Relaxed point defects in Cu2SiTe2Se (Cmc21)

Each is one defect in a periodic cell, named by the atoms that it adds and removes. Nearby atoms may have rearranged, and its site needn't be the most stable one. Unless it was free, the lattice is the bulk crystal's, which may come from another functional.

One Se vacancy (Cu24Se11Si12Te24), relaxed in r2SCAN:
71
Lattice="12.3274 0 0 -6.1637 -10.5342 -6.6955 -12.3274 -21.0683 -26.7822" pbc="T T T"
Se -12.327 -25.727 -27.667
Te -7.974 -26.202 -27.617
Te -4.353 -26.202 -27.617
Te -10.249 -22.354 -27.566
Te -2.079 -22.354 -27.566
Cu -8.053 -23.59 -26.815
Cu -4.274 -23.59 -26.815
Si -12.327 -23.514 -26.785
Se -12.327 -23.416 -24.315
Te -8.227 -23.38 -24.258
Te -4.101 -23.38 -24.258
Se -6.164 -19.956 -24.309
Te -10.348 -19.748 -24.193
Te -1.979 -19.748 -24.193
Si -6.164 -22.193 -23.482
Cu -10.392 -22.211 -23.408
Cu -1.935 -22.211 -23.408
Cu -8.09 -18.789 -23.382
Cu -4.237 -18.789 -23.382
Si 0 -18.37 -23.335
Si 0 -17.754 -21.002
Te -8.281 -18.817 -20.845
Te -4.046 -18.817 -20.845
Si -6.164 -19.967 -20.125
Cu -8.148 -16.344 -20.128
Cu -4.179 -16.344 -20.128
Cu -11.069 -19.564 -20.033
Cu -1.259 -19.564 -20.033
Se 0 -16.433 -17.587
Te -8.218 -16.315 -17.565
Te -4.11 -16.315 -17.565
Si -6.164 -15.109 -16.787
Cu -1.875 -15.276 -16.694
Cu 1.875 -15.276 -16.694
Se -6.164 -15.113 -14.306
Se 0 -11.657 -14.31
Te -2.082 -15.189 -14.177
Te 2.082 -15.189 -14.177
Te -4.182 -11.544 -14.158
Te 4.182 -11.544 -14.158
Si -6.164 -12.891 -13.435
Cu -1.988 -12.728 -13.395
Cu 1.988 -12.728 -13.395
Se -6.164 -12.896 -10.947
Se 0 -9.397 -10.944
Te -2.062 -12.792 -10.841
Te 2.062 -12.792 -10.841
Te -4.193 -9.246 -10.833
Te 4.193 -9.246 -10.833
Si 0 -11.61 -10.066
Cu -1.949 -8.234 -10.061
Cu 1.949 -8.234 -10.061
Cu -4.263 -11.684 -10.023
Cu 4.263 -11.684 -10.023
Si 6.164 -7.941 -9.951
Te -2.033 -8.253 -7.502
Te 2.033 -8.253 -7.502
Se 6.164 -8.117 -7.523
Si 0 -9.491 -6.704
Si 6.164 -5.858 -6.739
Cu -1.905 -5.804 -6.684
Cu 1.905 -5.804 -6.684
Cu -4.222 -9.351 -6.65
Cu 4.222 -9.351 -6.65
Se 6.164 -5.747 -4.377
Te -2.027 -5.811 -4.142
Te 2.027 -5.811 -4.142
Si 0 -4.573 -3.372
Cu 4.202 -4.675 -3.297
Cu 8.125 -4.675 -3.297
Se 6.164 -1.196 -0.907
